Relaxed point defects in Bi3VO7 (P-1)

Each is one defect in a periodic cell, named by the atoms that it adds and removes. Nearby atoms may have rearranged, and its site needn't be the most stable one. Unless it was free, the lattice is the bulk crystal's, which may come from another functional.

One interstitial Li atom (Bi24LiO56V8, charge +1), loosely relaxed in r2SCAN:
89
Lattice="5.5054 -8.5269 0.0891 5.9641 8.5668 0.0122 0.7191 2.1506 14.0241" pbc="T T T"
Bi 1.445 -1.142 0.633
Bi 7.238 -1.043 0.676
O 4.281 6.179 0.675
O 3.904 -2.45 0.77
O 5.923 0.652 1.138
O 5.103 3.437 1.118
O 4.843 -5.158 1.217
O 2.958 0.457 1.169
O 5.643 -7.953 1.286
O 8.732 0.578 1.279
Bi 7.036 2.346 1.841
V 4.557 4.917 1.811
Bi 6.783 -6.245 1.903
V 4.309 -3.67 1.912
O 3.111 4.607 2.723
O 5.552 -3.071 2.948
O 8.895 4.579 2.929
O 1.955 -1.149 2.971
O 7.7 -1.052 3.027
Bi 3.967 -0.233 2.957
O 5.762 5.398 2.954
Bi 9.723 -0.103 3.09
O 3.08 1.537 3.739
O 5.944 1.939 3.723
O 5.724 -6.587 3.81
O 8.821 1.629 3.917
Bi 7.269 -2.602 4.373
Bi 7.504 5.89 4.364
Bi 4.311 3.04 4.597
Bi 10.102 3.069 4.891
O 3.145 -1.277 5.312
O 6.111 7.448 5.344
O 8.886 -1.235 5.409
O 5.852 -1.105 5.4
Bi 1.352 0.967 5.503
Bi 7.03 1.043 5.587
O 2.088 3.161 6.073
O 7.925 3.119 6.189
V 4.48 -1.668 6.342
O 10.834 1.663 6.344
O 5.098 1.928 6.316
V 4.745 6.891 6.293
O 4.882 5.219 6.384
O 4.585 -3.31 6.501
Li 4.962 3.622 7.286
O 7.79 5.56 7.529
O 7.295 -2.95 7.56
V 7.49 -4.59 7.731
V 7.794 3.918 7.75
O 1.423 0.595 7.789
O 4.298 -0.859 7.921
O 7.12 0.555 7.876
O 10.141 -0.884 7.96
O 3.462 3.66 8.511
Bi 10.912 1.291 8.601
O 6.325 3.472 8.605
Bi 5.132 1.1 8.715
O 6.186 -5.19 8.774
O 9.087 3.457 8.814
Bi 2.095 -0.896 9.181
Bi 7.912 -0.879 9.252
Bi 4.73 -3.704 9.754
Bi 4.924 4.863 9.95
O 3.365 0.492 10.238
O 6.187 -0.022 10.33
O 9.117 0.578 10.301
O 6.542 8.819 10.341
O 4.417 3.172 11.035
Bi 2.338 2.153 11.101
Bi 8.313 2.369 11.082
O 10.305 3.294 11.126
O 9.11 6.066 11.084
O 6.331 -3.205 11.279
O 9.015 -2.399 11.345
O 6.536 5.036 11.512
Bi 5.435 8.418 12.234
V 7.613 -2.727 12.323
Bi 5.192 -0.256 12.311
V 7.888 5.807 12.28
O 3.451 1.538 12.838
O 6.581 10.122 12.83
O 6.278 1.488 12.862
O 9.262 1.699 12.916
O 7.372 7.334 12.895
O 7.116 -1.257 13.077
O 2.445 4.529 13.327
Bi 4.958 3.175 13.371
Bi 10.761 3.312 13.543
O 8.495 4.733 13.466

One interstitial Li atom (Bi24LiO56V8, charge -1), loosely relaxed in r2SCAN:
89
Lattice="5.5054 -8.5269 0.0891 5.9641 8.5668 0.0122 0.7191 2.1506 14.0241" pbc="T T T"
O 3.264 -2.909 0.462
Bi 1.48 -1.17 0.718
Bi 7.197 -1.132 0.671
O 4.22 6.077 0.671
O 3.129 0.347 1.179
O 5.074 3.324 1.168
O 4.886 -5.118 1.312
O 8.691 0.527 1.298
O 5.91 0.585 1.279
O 5.512 -8.006 1.405
V 4.112 -3.638 1.752
V 4.895 4.936 1.761
Bi 6.793 -6.199 1.925
Bi 7.039 2.31 1.865
O 6.458 5.476 2.248
O 5.277 -2.481 2.312
O 7.708 -1.258 2.912
O 2.08 -1.049 3.011
O 3.084 -3.977 3.121
Bi 9.674 -0.274 3.09
Bi 4.105 -0.058 3.051
O 3.993 4.923 3.247
Bi 7.201 -3.306 3.435
O 3.131 1.761 3.744
O 5.999 2.024 3.791
O 5.876 -6.231 3.905
O 8.901 1.535 3.896
Bi 7.539 5.942 4.313
Bi 4.412 3.064 4.936
Bi 10.041 3.039 4.957
O 6.078 7.446 5.275
O 3.125 -1.411 5.384
Bi 1.373 0.976 5.5
O 8.839 -1.151 5.58
Bi 7.051 0.854 5.585
O 5.863 -1.222 5.658
Li 7.365 -2.25 6.058
O 2.17 3.036 6.206
O 7.787 3.02 6.23
O 5.042 1.489 6.286
O 10.859 1.586 6.327
V 4.751 6.932 6.339
V 4.447 -1.765 6.46
O 4.813 5.277 6.489
O 4.575 -3.411 6.707
O 7.635 5.474 7.614
O 7.463 -3.031 7.714
V 7.503 -4.705 7.844
O 1.432 0.559 7.782
V 7.669 3.827 7.785
O 7.128 0.517 7.857
O 4.251 -0.94 8.022
O 10.204 -0.883 8.052
Bi 5.108 1.179 8.57
Bi 10.885 1.233 8.619
O 6.268 3.332 8.722
O 3.331 3.39 8.744
O 6.099 -5.2 8.762
O 9.002 3.397 8.824
Bi 2.098 -0.889 9.23
Bi 7.874 -0.84 9.352
Bi 4.66 -3.697 9.703
Bi 4.887 4.816 9.773
O 6.204 0.14 10.324
O 3.35 0.535 10.289
O 9.107 0.631 10.334
O 6.485 8.801 10.314
O 6.453 -3.081 10.934
Bi 2.417 2.294 11.118
Bi 8.321 2.443 11.125
O 4.476 3.249 11.099
O 10.302 3.346 11.131
O 6.669 5.273 11.089
O 3.31 -2.386 11.254
O 9.074 -2.39 11.418
V 7.569 -2.743 12.21
Bi 5.065 -0.208 12.176
V 7.861 5.828 12.214
Bi 5.382 8.427 12.199
O 3.485 1.584 12.837
O 6.567 10.106 12.844
O 9.294 1.68 12.916
O 7.271 7.276 12.928
O 6.982 -1.341 13.003
O 6.236 1.448 12.962
O 7.723 -4.115 13.232
O 8.188 4.57 13.333
Bi 5.014 3.165 13.436
Bi 10.815 3.257 13.627

One interstitial Li atom (Bi24LiO56V8, charge -3), loosely relaxed in r2SCAN:
89
Lattice="5.5054 -8.5269 0.0891 5.9641 8.5668 0.0122 0.7191 2.1506 14.0241" pbc="T T T"
O 8.863 -2.956 0.358
Li 7.105 -3.876 0.495
O 3.749 -2.657 0.607
Bi 7.226 -0.858 0.722
Bi 1.476 -1.179 0.756
O 5.993 0.839 1.175
O 5.493 -4.812 1.285
O 3.107 0.355 1.266
O 8.884 0.506 1.257
O 5.187 3.587 1.309
O 5.804 -7.931 1.356
V 4.278 5.024 1.62
V 4.457 -3.561 1.872
Bi 1.535 2.173 2.05
Bi 7.057 2.53 1.99
O 5.265 6.339 2.054
O 5.495 -2.513 2.803
O 3.073 4.619 2.839
O 3.235 -4.162 2.933
O 2.103 -1.318 2.991
O 7.83 -1.008 3.068
Bi 9.857 -0.06 3.091
Bi 4.05 -0.25 3.191
O 3.092 1.593 3.849
O 5.939 1.883 3.782
O 5.759 -6.504 3.877
O 8.826 1.724 3.873
Bi 7.551 5.574 4.343
Bi 7.292 -2.558 4.377
Bi 4.422 3.094 4.817
Bi 10.089 3.078 4.974
O 8.975 -1.427 5.399
O 5.964 -1.05 5.401
O 3.266 -0.898 5.443
O 6.216 7.202 5.446
Bi 7.123 0.988 5.544
Bi 1.357 0.869 5.591
O 2.122 3.036 6.143
O 7.777 3.148 6.099
O 4.488 -3.202 6.289
O 10.752 1.498 6.348
O 5.129 1.694 6.269
V 4.555 -1.546 6.363
V 4.807 6.729 6.366
O 4.87 5.079 6.639
O 7.388 -2.976 7.472
V 7.442 -4.621 7.754
O 7.032 0.52 7.839
O 1.479 0.587 7.827
V 7.66 3.698 7.787
O 7.751 5.354 7.884
O 4.43 -0.977 8.04
O 10.159 -0.942 7.981
Bi 5.073 1.226 8.557
Bi 10.855 1.19 8.603
O 6.024 -5.094 8.653
O 8.958 3.035 8.675
O 3.268 3.538 8.731
O 6.258 3.216 8.774
Bi 2.169 -0.973 9.215
Bi 7.69 -0.932 9.314
Bi 4.699 -3.455 9.734
Bi 4.922 4.775 9.746
O 3.412 0.434 10.312
O 9.09 0.533 10.316
O 6.443 8.564 10.264
O 6.257 0.375 10.365
Bi 8.183 2.376 10.944
Bi 2.369 2.237 11.022
O 8.921 -2.491 11.065
O 4.358 3.258 11.102
O 10.147 3.438 11.102
O 9.116 6.269 11.238
O 6.635 4.969 11.371
O 6.78 -4.236 11.951
Bi 5.078 -0.176 12.146
Bi 5.261 8.387 12.09
V 7.78 -2.91 12.328
V 7.817 5.843 12.309
O 6.935 -1.456 12.787
O 6.392 10.071 12.788
O 3.341 1.707 12.878
O 9.108 1.813 12.869
O 7.095 7.286 12.917
O 6.187 1.48 12.963
Bi 10.722 3.325 13.314
Bi 4.97 3.211 13.445
O 8.439 4.843 13.551
O 3.113 5.156 13.658

One interstitial Li atom (Bi24LiO56V8, charge -2, atomic moments summing to 0.9 μB), loosely relaxed in r2SCAN:
89
Lattice="5.5054 -8.5269 0.0891 5.9641 8.5668 0.0122 0.7191 2.1506 14.0241" pbc="T T T"
O 3.249 -2.937 0.455
Bi 1.488 -1.176 0.69
Bi 7.206 -1.128 0.67
O 9.674 -2.449 0.792
O 3.132 0.341 1.17
O 5.031 3.341 1.214
O 4.905 -5.091 1.328
O 8.697 0.534 1.299
O 5.91 0.583 1.265
O 5.52 -7.986 1.411
V 4.106 -3.63 1.749
V 4.859 4.953 1.789
Bi 6.815 -6.204 1.938
Bi 7.021 2.301 1.876
O 6.427 5.49 2.242
O 5.253 -2.46 2.298
O 7.702 -1.242 2.925
O 2.075 -1.051 2.988
Bi 4.117 -0.046 3.049
O 3.077 -3.969 3.107
Bi 9.683 -0.259 3.078
O 3.981 4.97 3.284
Bi 7.193 -3.286 3.434
O 3.128 1.774 3.713
O 5.99 1.955 3.771
O 5.882 -6.238 3.903
O 8.911 1.541 3.899
Bi 7.525 5.966 4.309
Bi 10.054 3.056 4.948
Bi 4.383 3.067 4.971
O 6.047 7.42 5.284
O 3.121 -1.39 5.354
Bi 1.421 1.037 5.516
O 5.847 -1.214 5.635
O 8.814 -1.163 5.587
Bi 7.053 0.84 5.565
Li 7.341 -2.271 6.085
O 2.297 3.013 6.147
O 7.8 3.025 6.206
O 5.048 1.48 6.285
O 10.906 1.655 6.346
V 4.722 6.906 6.346
V 4.433 -1.763 6.439
O 4.749 5.24 6.516
O 4.548 -3.414 6.655
O 7.638 5.475 7.593
O 7.355 -2.964 7.81
O 7.137 0.492 7.846
O 1.454 0.572 7.8
V 7.681 3.824 7.764
V 7.548 -4.678 7.853
O 4.228 -0.951 8.004
O 10.187 -0.891 8.037
Bi 5.106 1.171 8.564
Bi 10.924 1.288 8.623
O 6.276 3.319 8.693
O 3.345 3.293 8.841
O 9.013 3.388 8.79
O 6.093 -5.231 8.851
Bi 2.104 -0.899 9.23
Bi 7.902 -0.865 9.329
Bi 4.725 -3.738 9.672
Bi 4.868 4.779 9.733
O 6.219 0.124 10.318
O 3.373 0.51 10.284
O 9.129 0.638 10.348
O 6.506 8.806 10.327
O 6.432 -3.099 10.994
Bi 2.465 2.303 11.049
Bi 8.307 2.433 11.128
O 4.532 3.237 11.118
O 10.269 3.36 11.144
O 6.682 5.289 11.055
O 3.294 -2.345 11.274
O 9.079 -2.415 11.417
V 7.584 -2.748 12.237
Bi 5.073 -0.221 12.153
V 7.848 5.838 12.209
Bi 5.378 8.437 12.177
O 3.507 1.567 12.819
O 6.251 1.442 12.942
O 9.27 1.693 12.924
O 7.228 7.275 12.94
O 6.542 10.111 12.851
O 7.013 -1.332 13.024
O 7.743 -4.115 13.269
O 8.164 4.569 13.327
Bi 5.024 3.153 13.42
Bi 10.806 3.249 13.616

One interstitial Li atom (Bi24LiO56V8, atomic moments summing to 0.9 μB), loosely relaxed in r2SCAN:
89
Lattice="5.5054 -8.5269 0.0891 5.9641 8.5668 0.0122 0.7191 2.1506 14.0241" pbc="T T T"
Bi 1.448 -1.151 0.639
Bi 7.245 -1.04 0.676
O 4.27 6.176 0.673
O 3.889 -2.46 0.764
O 5.938 0.66 1.124
O 5.112 3.44 1.114
O 4.845 -5.161 1.218
O 2.958 0.445 1.177
O 5.646 -7.96 1.285
O 8.741 0.575 1.277
V 4.552 4.916 1.811
Bi 6.773 -6.248 1.917
V 4.301 -3.672 1.912
Bi 7.03 2.352 1.857
O 3.11 4.596 2.718
O 5.541 -3.064 2.947
O 8.891 4.576 2.927
O 1.941 -1.157 2.968
O 7.696 -1.052 3.016
Bi 3.947 -0.246 2.992
O 5.75 5.402 2.957
Bi 9.722 -0.102 3.107
O 3.068 1.54 3.745
O 5.924 1.937 3.718
O 5.702 -6.598 3.805
O 8.811 1.635 3.907
Bi 7.25 -2.574 4.394
Bi 7.486 5.904 4.398
Bi 4.299 3.049 4.611
Bi 10.075 3.084 4.913
O 3.138 -1.266 5.287
O 6.101 7.459 5.322
O 8.869 -1.216 5.392
O 5.846 -1.096 5.39
Bi 1.336 0.961 5.499
Bi 7.034 1.054 5.588
O 2.112 3.156 6.075
O 7.959 3.109 6.181
V 4.464 -1.691 6.342
O 10.826 1.67 6.346
O 5.097 1.938 6.32
V 4.728 6.891 6.29
O 4.89 5.212 6.388
O 4.607 -3.342 6.516
Li 4.995 3.626 7.298
O 7.768 5.597 7.5
O 7.304 -2.941 7.558
V 7.508 -4.584 7.731
V 7.811 3.943 7.749
O 1.418 0.583 7.783
O 4.274 -0.855 7.926
O 7.125 0.539 7.872
O 10.099 -0.865 7.971
O 3.48 3.668 8.512
Bi 10.901 1.272 8.599
O 6.334 3.474 8.641
Bi 5.14 1.095 8.705
O 6.207 -5.194 8.777
O 9.104 3.444 8.829
Bi 2.112 -0.909 9.152
Bi 7.928 -0.887 9.239
Bi 4.733 -3.72 9.727
Bi 4.958 4.842 9.945
O 3.369 0.489 10.235
O 6.203 -0.009 10.335
O 9.127 0.572 10.309
O 6.549 8.816 10.342
O 4.413 3.17 11.042
Bi 2.336 2.142 11.092
Bi 8.328 2.382 11.051
O 10.323 3.299 11.132
O 9.103 6.056 11.071
O 6.339 -3.195 11.267
O 9.022 -2.402 11.356
O 6.543 5.01 11.545
Bi 5.435 8.422 12.217
V 7.615 -2.728 12.323
Bi 5.201 -0.258 12.296
V 7.896 5.806 12.283
O 3.443 1.538 12.839
O 6.58 10.121 12.83
O 6.269 1.489 12.863
O 9.262 1.711 12.91
O 7.372 7.336 12.884
O 7.114 -1.255 13.077
O 2.438 4.524 13.328
Bi 4.953 3.174 13.373
Bi 10.764 3.316 13.543
O 8.525 4.758 13.481

One interstitial Li atom (Bi24LiO56V8, charge +1), relaxed in HSE06:
89
Lattice="5.5054 -8.5269 0.0891 5.9641 8.5668 0.0122 0.7191 2.1506 14.0241" pbc="T T T"
Bi 1.455 -1.117 0.633
Bi 7.249 -1.016 0.675
O 4.28 6.157 0.686
O 3.908 -2.484 0.776
O 5.949 0.67 1.125
O 5.11 3.449 1.142
O 4.852 -5.149 1.242
O 2.976 0.436 1.173
O 5.66 -7.942 1.273
O 8.745 0.565 1.28
Bi 7.003 2.374 1.834
V 4.564 4.925 1.825
Bi 6.746 -6.224 1.905
V 4.315 -3.667 1.925
O 3.139 4.628 2.743
O 5.561 -3.065 2.935
O 8.923 4.599 2.948
O 5.773 5.416 2.937
O 1.953 -1.152 2.967
O 7.701 -1.05 3.023
Bi 3.943 -0.249 2.972
Bi 9.702 -0.117 3.103
O 5.956 1.98 3.726
O 5.736 -6.547 3.817
O 3.097 1.522 3.755
O 8.839 1.61 3.944
Bi 7.259 -2.585 4.364
Bi 7.492 5.904 4.36
Bi 4.308 3.032 4.595
Bi 10.093 3.057 4.897
O 3.153 -1.286 5.3
O 6.107 7.454 5.341
O 8.896 -1.244 5.398
O 5.851 -1.095 5.387
Bi 1.338 0.988 5.51
Bi 7.018 1.071 5.593
O 2.095 3.143 6.106
O 7.929 3.111 6.216
V 4.485 -1.652 6.322
O 10.848 1.679 6.349
O 5.108 1.949 6.306
V 4.746 6.895 6.278
O 4.886 5.243 6.368
O 4.594 -3.272 6.482
Li 4.956 3.609 7.288
O 7.296 -2.992 7.592
O 7.774 5.527 7.556
V 7.493 -4.61 7.753
O 1.399 0.576 7.781
V 7.787 3.905 7.769
O 10.129 -0.877 7.931
O 4.297 -0.847 7.892
O 7.102 0.53 7.862
O 3.456 3.651 8.524
Bi 10.918 1.276 8.595
O 6.331 3.458 8.622
Bi 5.14 1.076 8.702
O 6.187 -5.204 8.783
O 9.082 3.463 8.819
Bi 2.1 -0.879 9.178
Bi 7.912 -0.864 9.249
Bi 4.736 -3.727 9.759
Bi 4.932 4.844 9.958
O 3.352 0.513 10.211
O 6.179 -0.031 10.325
O 9.09 0.596 10.281
O 6.521 8.778 10.331
O 4.413 3.176 11.05
Bi 2.37 2.176 11.091
Bi 8.328 2.383 11.075
O 10.299 3.294 11.13
O 9.077 6.045 11.069
O 6.332 -3.221 11.284
O 8.994 -2.426 11.321
O 6.531 5.031 11.531
Bi 5.464 8.403 12.23
V 7.61 -2.737 12.306
Bi 5.226 -0.272 12.317
V 7.882 5.801 12.272
O 3.439 1.554 12.839
O 6.568 10.112 12.834
O 6.265 1.476 12.876
O 9.249 1.719 12.917
O 7.365 7.323 12.867
O 7.114 -1.267 13.044
O 2.447 4.552 13.315
Bi 4.956 3.15 13.38
Bi 10.753 3.292 13.538
O 8.498 4.769 13.46

One interstitial Li atom (Bi24LiO56V8, charge -1), loosely relaxed in HSE06:
89
Lattice="5.5054 -8.5269 0.0891 5.9641 8.5668 0.0122 0.7191 2.1506 14.0241" pbc="T T T"
O 3.279 -2.928 0.494
Bi 1.488 -1.156 0.721
Bi 7.212 -1.108 0.678
O 4.209 6.043 0.683
O 3.142 0.328 1.179
O 5.08 3.336 1.192
O 4.896 -5.096 1.346
O 8.712 0.513 1.297
O 5.929 0.592 1.267
O 5.541 -7.992 1.397
V 4.118 -3.628 1.774
V 4.889 4.94 1.774
Bi 6.768 -6.174 1.937
Bi 7.001 2.323 1.858
O 5.265 -2.473 2.31
O 6.431 5.491 2.259
O 7.719 -1.272 2.902
O 2.078 -1.049 3.009
O 3.099 -3.948 3.133
Bi 9.652 -0.276 3.088
Bi 4.076 -0.075 3.054
O 3.985 4.927 3.24
Bi 7.201 -3.304 3.418
O 3.147 1.74 3.756
O 6.016 2.058 3.797
O 5.88 -6.238 3.914
O 8.918 1.522 3.915
Bi 7.54 5.958 4.314
Bi 4.409 3.046 4.92
Bi 10.044 3.022 4.95
O 6.082 7.459 5.275
O 3.138 -1.41 5.364
Bi 1.363 0.992 5.521
O 8.849 -1.152 5.57
Bi 7.046 0.878 5.598
O 5.859 -1.196 5.657
Li 7.365 -2.253 6.031
O 2.162 3.038 6.224
O 5.065 1.518 6.292
O 10.874 1.608 6.337
O 7.807 3.01 6.261
V 4.752 6.945 6.323
V 4.452 -1.745 6.443
O 4.818 5.311 6.463
O 4.587 -3.368 6.684
O 7.633 5.443 7.62
O 7.456 -3.054 7.717
O 1.413 0.542 7.787
V 7.672 3.817 7.801
V 7.499 -4.708 7.854
O 7.11 0.499 7.857
O 4.24 -0.919 7.992
O 10.189 -0.87 8.024
Bi 5.115 1.165 8.563
Bi 10.893 1.213 8.618
O 6.274 3.326 8.73
O 3.319 3.395 8.745
O 6.101 -5.203 8.761
O 8.998 3.406 8.833
Bi 2.105 -0.878 9.233
Bi 7.874 -0.83 9.354
Bi 4.667 -3.715 9.715
Bi 4.895 4.799 9.779
O 6.194 0.114 10.321
O 3.331 0.549 10.266
O 9.088 0.642 10.315
O 6.466 8.76 10.306
O 6.44 -3.107 10.958
Bi 2.452 2.297 11.115
Bi 8.35 2.446 11.134
O 4.472 3.247 11.098
O 10.305 3.342 11.132
O 6.65 5.263 11.101
O 3.279 -2.406 11.232
O 9.047 -2.398 11.394
V 7.566 -2.746 12.203
Bi 5.106 -0.224 12.18
V 7.849 5.822 12.198
Bi 5.414 8.412 12.203
O 3.48 1.593 12.84
O 9.289 1.687 12.92
O 7.265 7.269 12.899
O 6.556 10.088 12.857
O 6.977 -1.339 12.974
O 6.224 1.434 12.964
O 7.734 -4.081 13.238
O 8.182 4.596 13.319
Bi 5.01 3.135 13.436
Bi 10.818 3.217 13.632

One interstitial Li atom (Bi24LiO56V8, charge -2, atomic moments summing to 0.9 μB), loosely relaxed in HSE06:
89
Lattice="5.5054 -8.5269 0.0891 5.9641 8.5668 0.0122 0.7191 2.1506 14.0241" pbc="T T T"
O 3.265 -2.924 0.482
Bi 1.483 -1.13 0.692
Bi 7.213 -1.118 0.668
O 4.163 6.019 0.681
O 3.134 0.341 1.176
O 5.926 0.578 1.248
O 5.066 3.326 1.224
O 4.898 -5.083 1.333
O 8.719 0.502 1.3
O 5.548 -7.971 1.399
V 4.1 -3.624 1.764
V 4.859 4.94 1.784
Bi 6.774 -6.168 1.929
Bi 6.983 2.302 1.864
O 5.235 -2.463 2.312
O 6.391 5.513 2.261
O 7.709 -1.26 2.91
O 2.068 -1.05 3.001
O 3.071 -3.962 3.109
Bi 9.661 -0.293 3.083
Bi 4.075 -0.066 3.054
O 3.953 4.941 3.249
Bi 7.18 -3.285 3.438
O 3.151 1.746 3.756
O 6.016 1.974 3.777
O 5.905 -6.187 3.92
O 8.953 1.499 3.937
Bi 7.522 5.976 4.316
Bi 10.054 3.039 4.947
Bi 4.396 3.048 4.956
O 6.027 7.395 5.3
O 3.122 -1.39 5.36
Bi 1.411 1.044 5.517
O 5.836 -1.19 5.638
O 8.807 -1.175 5.596
Bi 7.057 0.862 5.575
Li 7.317 -2.261 6.083
O 2.323 2.965 6.182
O 7.807 3.01 6.241
O 5.082 1.513 6.291
V 4.704 6.899 6.349
V 4.436 -1.747 6.428
O 10.928 1.683 6.357
O 4.711 5.254 6.538
O 4.562 -3.378 6.633
O 7.629 5.44 7.598
V 7.553 -4.666 7.838
O 7.325 -2.986 7.786
O 1.438 0.552 7.797
V 7.686 3.814 7.783
O 7.124 0.488 7.85
O 4.232 -0.935 7.982
O 10.171 -0.883 8.021
Bi 5.126 1.15 8.554
Bi 10.942 1.273 8.614
O 6.293 3.313 8.717
O 6.094 -5.238 8.827
O 9.02 3.405 8.797
O 3.321 3.339 8.88
Bi 2.113 -0.884 9.238
Bi 7.911 -0.837 9.332
Bi 4.748 -3.759 9.671
Bi 4.886 4.774 9.723
O 6.193 0.082 10.304
O 3.36 0.54 10.256
O 9.095 0.659 10.332
O 6.495 8.769 10.319
O 6.436 -3.147 11.024
Bi 2.525 2.336 11.023
Bi 8.334 2.454 11.123
O 4.541 3.252 11.116
O 10.281 3.352 11.138
O 6.677 5.298 11.055
O 3.264 -2.344 11.256
O 9.055 -2.418 11.376
V 7.594 -2.741 12.222
Bi 5.111 -0.228 12.16
V 7.841 5.839 12.19
Bi 5.413 8.409 12.18
O 3.497 1.598 12.821
O 6.237 1.432 12.947
O 9.253 1.713 12.923
O 7.222 7.269 12.917
O 6.511 10.084 12.89
O 7.019 -1.313 12.967
O 7.797 -4.043 13.291
O 8.166 4.59 13.298
Bi 5.015 3.132 13.426
Bi 10.794 3.219 13.62

One interstitial Li atom (Bi24LiO56V8, charge -3), loosely relaxed in HSE06:
89
Lattice="5.5054 -8.5269 0.0891 5.9641 8.5668 0.0122 0.7191 2.1506 14.0241" pbc="T T T"
O 8.851 -2.972 0.378
Li 7.118 -3.874 0.48
O 3.764 -2.701 0.615
Bi 7.233 -0.821 0.713
Bi 1.483 -1.155 0.774
O 6.013 0.866 1.152
O 5.507 -4.806 1.279
O 3.115 0.339 1.274
O 8.899 0.497 1.254
O 5.174 3.606 1.326
O 5.827 -7.929 1.372
V 4.271 5.039 1.621
V 4.469 -3.574 1.872
Bi 7.012 2.568 1.991
O 5.244 6.351 2.006
Bi 1.518 2.177 2.055
O 5.489 -2.53 2.794
O 3.261 -4.189 2.912
O 3.11 4.661 2.859
O 2.112 -1.349 2.987
O 7.816 -0.997 3.07
Bi 9.824 -0.068 3.09
Bi 4.008 -0.263 3.203
O 3.099 1.583 3.849
O 5.94 1.907 3.786
O 5.773 -6.466 3.882
O 8.839 1.704 3.901
Bi 7.543 5.554 4.329
Bi 7.287 -2.541 4.369
Bi 4.408 3.069 4.812
Bi 10.086 3.067 4.959
O 8.97 -1.427 5.388
O 5.967 -1.042 5.4
O 3.292 -0.871 5.44
O 6.201 7.204 5.429
Bi 1.349 0.886 5.599
Bi 7.108 1.007 5.552
O 7.771 3.144 6.123
O 2.121 3.019 6.181
O 4.501 -3.163 6.263
V 4.56 -1.533 6.347
O 5.136 1.705 6.27
V 4.803 6.744 6.342
O 10.78 1.527 6.354
O 4.87 5.117 6.61
O 7.381 -3.01 7.495
V 7.444 -4.632 7.778
O 7.024 0.507 7.84
O 1.459 0.559 7.821
V 7.656 3.688 7.798
O 10.156 -0.922 7.944
O 7.731 5.319 7.899
O 4.438 -0.975 8.014
Bi 5.086 1.21 8.548
Bi 10.871 1.175 8.593
O 6.041 -5.096 8.673
O 8.932 3.011 8.674
O 3.27 3.542 8.742
O 6.255 3.208 8.767
Bi 2.179 -0.964 9.227
Bi 7.709 -0.902 9.323
Bi 4.712 -3.433 9.746
Bi 4.923 4.754 9.761
O 3.409 0.44 10.298
O 9.082 0.549 10.308
O 6.439 8.532 10.262
O 6.254 0.347 10.36
Bi 8.224 2.395 10.929
Bi 2.403 2.238 11.024
O 8.894 -2.536 11.058
O 4.373 3.238 11.099
O 10.143 3.469 11.106
O 9.08 6.281 11.242
O 6.625 4.984 11.398
O 6.812 -4.263 12.004
Bi 5.115 -0.213 12.14
Bi 5.294 8.377 12.087
V 7.782 -2.927 12.33
V 7.803 5.856 12.311
O 6.942 -1.475 12.765
O 6.368 10.068 12.782
O 3.321 1.716 12.885
O 9.087 1.845 12.867
O 7.083 7.288 12.922
O 6.161 1.449 12.979
Bi 10.716 3.309 13.3
Bi 4.959 3.165 13.451
O 8.429 4.892 13.546
O 3.114 5.174 13.641

One interstitial Li atom (Bi24LiO56V8, atomic moments summing to 0.9 μB), loosely relaxed in HSE06:
89
Lattice="5.5054 -8.5269 0.0891 5.9641 8.5668 0.0122 0.7191 2.1506 14.0241" pbc="T T T"
Bi 1.452 -1.121 0.648
O 3.862 -2.525 0.743
Bi 7.276 -1.03 0.689
O 4.267 6.154 0.684
O 5.998 0.675 1.072
O 5.148 3.433 1.089
O 2.943 0.429 1.186
O 5.64 -7.944 1.286
O 4.841 -5.166 1.272
O 8.774 0.541 1.279
Bi 6.996 2.376 1.845
V 4.546 4.887 1.801
Bi 6.771 -6.249 1.925
V 4.293 -3.674 1.92
O 3.124 4.522 2.667
O 5.532 -3.028 2.909
O 1.876 -1.16 2.936
O 7.71 -1.067 3.022
O 8.905 4.613 2.952
O 5.709 5.357 2.966
Bi 3.891 -0.307 3.076
Bi 9.705 -0.136 3.115
O 5.921 1.963 3.705
O 5.752 -6.55 3.834
O 3.077 1.523 3.773
O 8.833 1.585 3.933
Bi 7.146 -2.519 4.431
Bi 7.484 5.921 4.382
Bi 4.296 3.053 4.578
Bi 10.076 3.046 4.899
O 3.161 -1.276 5.123
O 5.827 -1.027 5.317
O 8.871 -1.233 5.437
O 6.088 7.469 5.359
Bi 1.335 1.001 5.519
Bi 6.962 1.004 5.589
O 2.118 3.146 6.122
O 7.95 3.135 6.221
O 5.095 1.95 6.298
V 4.731 6.904 6.297
O 4.795 -3.374 6.386
V 4.41 -1.759 6.358
O 10.848 1.694 6.364
O 4.893 5.253 6.386
Li 4.994 3.597 7.29
O 7.97 5.6 7.448
O 7.366 -2.983 7.628
V 7.855 3.973 7.729
V 7.528 -4.609 7.767
O 1.4 0.587 7.793
O 4.189 -0.791 7.946
O 7.067 0.472 7.852
O 10.137 -0.875 7.956
O 3.491 3.626 8.528
Bi 10.925 1.288 8.61
O 6.392 3.599 8.591
Bi 5.101 1.04 8.711
O 6.222 -5.201 8.798
O 9.123 3.475 8.789
Bi 2.115 -0.881 9.161
Bi 7.907 -0.871 9.263
Bi 4.764 -3.726 9.749
Bi 4.94 4.843 9.983
O 3.346 0.515 10.225
O 6.151 -0.077 10.317
O 9.073 0.616 10.279
O 6.525 8.841 10.345
O 9.097 6.044 11.045
Bi 2.363 2.174 11.111
Bi 8.342 2.408 11.08
O 4.419 3.179 11.066
O 10.313 3.304 11.117
O 6.368 -3.218 11.252
O 9.025 -2.409 11.374
O 6.567 5.002 11.531
Bi 5.465 8.431 12.221
V 7.616 -2.74 12.315
Bi 5.202 -0.279 12.325
V 7.905 5.812 12.257
O 3.447 1.53 12.837
O 7.373 7.338 12.819
O 6.57 10.132 12.839
O 6.255 1.455 12.874
O 9.254 1.74 12.912
O 7.091 -1.287 13.06
O 2.42 4.533 13.314
Bi 4.958 3.124 13.425
O 8.545 4.821 13.463
Bi 10.774 3.306 13.576
